Relaxed structures: P21/c Pt5Se4(001) on F-43m AlAs(110)

3 cells of Pt5Se4(001) on 4 of AlAs(110), with [1-10] along [1-10]; the film is strained by −0.2% and −0.9% in the plane and +0.6% along its normal. The learned potential PET-MAD placed the film on the substrate, for up to three pairs of terminations. DFT then relaxed up to 6 Å on each side of the interface, with the rest of the substrate held and the rest of the film rigid, and the same atoms of each slab alone.

The interface (36 Al, 36 As, 45 Pt and 36 Se atoms), relaxed in r2SCAN+rVV10:
153
Lattice="8.0146 0 0 0 11.3344 0 0 0 46.08" pbc="T T F"
As 2 4.08 6.703
As 6.007 4.08 6.703
As 2 9.747 6.703
As 6.007 9.747 6.703
Al 4.004 5.238 7.382
Al 8.011 5.238 7.382
Al 4.004 10.906 7.382
Al 8.011 10.906 7.382
Al 2.004 2.849 8.825
Al 6.012 2.849 8.825
Al 2.004 8.516 8.825
Al 6.012 8.516 8.825
As -0.001 1.425 8.938
As 4.007 1.425 8.938
As -0.001 7.093 8.938
As 4.007 7.093 8.938
As 2.005 4.222 10.901
As 6.012 4.222 10.901
Al 0.002 5.653 10.941
Al 4.009 5.653 10.941
As 2.005 9.889 10.901
As 6.012 9.889 10.901
Al 0.002 11.32 10.941
Al 4.009 11.32 10.941
As 0 1.417 12.924
As 4.007 1.417 12.924
Al 2.004 2.834 12.924
Al 6.011 2.834 12.924
As 0 7.084 12.924
As 4.007 7.084 12.924
Al 2.004 8.501 12.924
Al 6.011 8.501 12.924
Al 0 0 14.928
Al 4.007 0 14.928
As 2.004 4.25 14.928
As 6.011 4.25 14.928
Al 0 5.667 14.928
Al 4.007 5.667 14.928
As 2.004 9.918 14.928
As 6.011 9.918 14.928
As 0 1.417 16.931
As 4.007 1.417 16.931
Al 2.004 2.834 16.931
Al 6.011 2.834 16.931
As 0 7.084 16.931
As 4.007 7.084 16.931
Al 2.004 8.501 16.931
Al 6.011 8.501 16.931
As 6.017 4.22 18.938
Al 0.034 5.593 18.894
Al 4.008 5.647 18.927
As 1.959 9.986 18.883
As 5.994 9.999 18.88
Al 3.969 0.05 18.974
Al 7.996 0.074 18.966
As 2.041 4.181 18.977
As 8.008 7.048 20.821
As 3.946 7.216 20.795
Al 6.042 8.47 20.76
Al 1.912 8.56 20.843
Al 5.955 2.801 20.948
As 4.006 1.356 21.102
As 8.011 1.442 21.06
Al 2.002 2.86 21.077
As 5.655 4.43 22.715
As 1.706 4.692 22.812
Al 4.332 10.896 22.816
Al 0.204 11.036 22.781
Al 3.837 5.981 22.875
As 6.35 9.489 22.907
Al 7.557 5.977 23.008
As 2.252 9.671 22.981
Pt 6.983 7.572 24.784
Pt 1.635 0.033 24.899
Pt 4.706 3.767 24.95
Se 4.529 7.353 24.903
Se 2.257 3.797 25.048
Se 7.218 0.165 25.203
Se 1.396 7.584 25.198
Se 4.078 0.182 25.259
Se 7.084 3.772 25.323
Pt 1.712 1.861 26.716
Pt 4.411 5.693 26.742
Pt 7.075 5.732 26.74
Pt 4.283 9.521 26.734
Pt 7.011 9.52 26.726
Pt 1.708 5.719 26.765
Pt 1.619 9.428 26.795
Pt 4.375 2.018 26.89
Pt 7.061 1.955 26.916
Se 1.902 0.019 28.308
Se 1.478 3.779 28.329
Se 4.088 7.607 28.282
Se 7.247 7.635 28.28
Se 6.733 0.011 28.424
Se 4.652 3.89 28.379
Pt 4.305 0.021 28.689
Pt 7.076 3.875 28.676
Pt 1.665 7.574 28.656
Pt 0.344 0.027 30.373
Pt 3.016 3.805 30.373
Pt 5.687 7.583 30.373
Se 7.551 2.3 30.685
Se 2.208 6.078 30.685
Se 4.879 9.856 30.685
Se 3.828 1.545 30.75
Se 6.5 5.323 30.75
Se 1.156 9.101 30.75
Pt 2.124 0.692 32.276
Pt 5.677 1.963 32.302
Pt 1.24 3.198 32.253
Pt 4.796 4.47 32.276
Pt 0.334 5.741 32.302
Pt 3.911 6.976 32.253
Pt 7.467 8.248 32.276
Pt 3.006 9.519 32.302
Pt 6.583 10.754 32.253
Se 3.092 3.62 33.8
Se 5.764 7.398 33.8
Se 0.421 11.176 33.8
Se 7.382 2.861 33.873
Se 2.039 6.639 33.873
Se 4.71 10.417 33.873
Pt 3.9 1.356 34.182
Pt 6.572 5.134 34.182
Pt 1.229 8.912 34.182
Pt 7.901 1.361 35.879
Pt 2.558 5.139 35.879
Pt 5.229 8.917 35.879
Se 2.301 1.325 36.205
Se 5.496 1.325 36.207
Se 0.153 5.104 36.207
Se 4.973 5.103 36.205
Se 2.825 8.882 36.207
Se 7.644 8.881 36.205
Pt 2.547 3.287 37.727
Pt 5.218 7.065 37.727
Pt 7.89 10.843 37.727
Pt 5.196 3.175 37.768
Pt 7.897 3.219 37.799
Pt 2.554 6.997 37.799
Pt 7.868 6.953 37.768
Pt 2.525 10.731 37.768
Pt 5.226 10.776 37.799
Se 0.112 1.327 39.358
Se 2.783 5.105 39.358
Se 5.455 8.883 39.358
Pt 2.532 1.342 39.459
Se 4.936 1.35 39.451
Pt 5.203 5.12 39.459
Se 7.607 5.128 39.451
Se 2.264 8.906 39.451
Pt 7.875 8.898 39.459

The strained slab of P21/c Pt5Se4(001) alone (45 Pt and 36 Se atoms), relaxed in r2SCAN+rVV10:
81
Lattice="8.0146 0 0 0 11.3344 0 0 0 28" pbc="T T F"
Se 7.26 0.038 6.788
Pt 1.652 0.069 6.823
Se 1.917 3.817 6.788
Pt 4.324 3.847 6.823
Se 4.588 7.595 6.788
Pt 6.995 7.625 6.823
Se 4.075 0.089 6.898
Se 6.746 3.867 6.898
Se 1.403 7.645 6.898
Pt 4.302 1.904 8.549
Pt 1.662 1.993 8.503
Pt 6.978 1.962 8.471
Pt 1.635 5.74 8.471
Pt 6.973 5.682 8.549
Pt 4.333 5.771 8.503
Pt 1.631 9.46 8.549
Pt 4.306 9.518 8.471
Pt 7.005 9.549 8.503
Se 1.893 0.062 10.078
Se 6.722 0.068 10.058
Se 1.379 3.846 10.058
Se 4.565 3.841 10.078
Se 4.051 7.625 10.058
Se 7.236 7.619 10.078
Pt 4.314 0.023 10.388
Pt 6.986 3.801 10.388
Pt 1.643 7.579 10.388
Pt 0.297 0.046 12.096
Pt 2.969 3.824 12.096
Pt 5.64 7.602 12.096
Se 7.504 2.318 12.408
Se 2.161 6.097 12.408
Se 4.833 9.875 12.408
Se 3.781 1.563 12.473
Se 6.453 5.342 12.473
Se 1.11 9.12 12.473
Pt 2.077 0.711 13.999
Pt 5.63 1.982 14.025
Pt 1.193 3.217 13.976
Pt 4.749 4.489 13.999
Pt 0.287 5.76 14.025
Pt 3.865 6.995 13.976
Pt 7.421 8.267 13.999
Pt 2.959 9.538 14.025
Pt 6.536 10.773 13.976
Se 3.046 3.638 15.523
Se 5.717 7.417 15.523
Se 0.374 11.195 15.523
Se 7.335 2.879 15.596
Se 1.992 6.657 15.596
Se 4.663 10.435 15.596
Pt 3.854 1.375 15.905
Pt 6.525 5.153 15.905
Pt 1.182 8.931 15.905
Pt 7.854 1.38 17.601
Pt 2.511 5.158 17.601
Pt 5.183 8.936 17.601
Se 2.255 1.344 17.928
Se 5.45 1.344 17.929
Se 0.106 5.122 17.929
Se 4.926 5.122 17.928
Se 2.778 8.9 17.929
Se 7.598 8.9 17.928
Pt 2.5 3.305 19.45
Pt 5.172 7.084 19.45
Pt 7.843 10.862 19.45
Pt 5.15 3.194 19.491
Pt 7.85 3.238 19.522
Pt 2.507 7.016 19.522
Pt 7.821 6.972 19.491
Pt 2.478 10.75 19.491
Pt 5.179 10.794 19.522
Se 0.065 1.346 21.081
Se 2.736 5.124 21.081
Se 5.408 8.902 21.081
Pt 2.485 1.361 21.182
Se 4.889 1.369 21.174
Pt 5.157 5.139 21.182
Se 7.561 5.147 21.174
Se 2.218 8.925 21.174
Pt 7.828 8.917 21.182
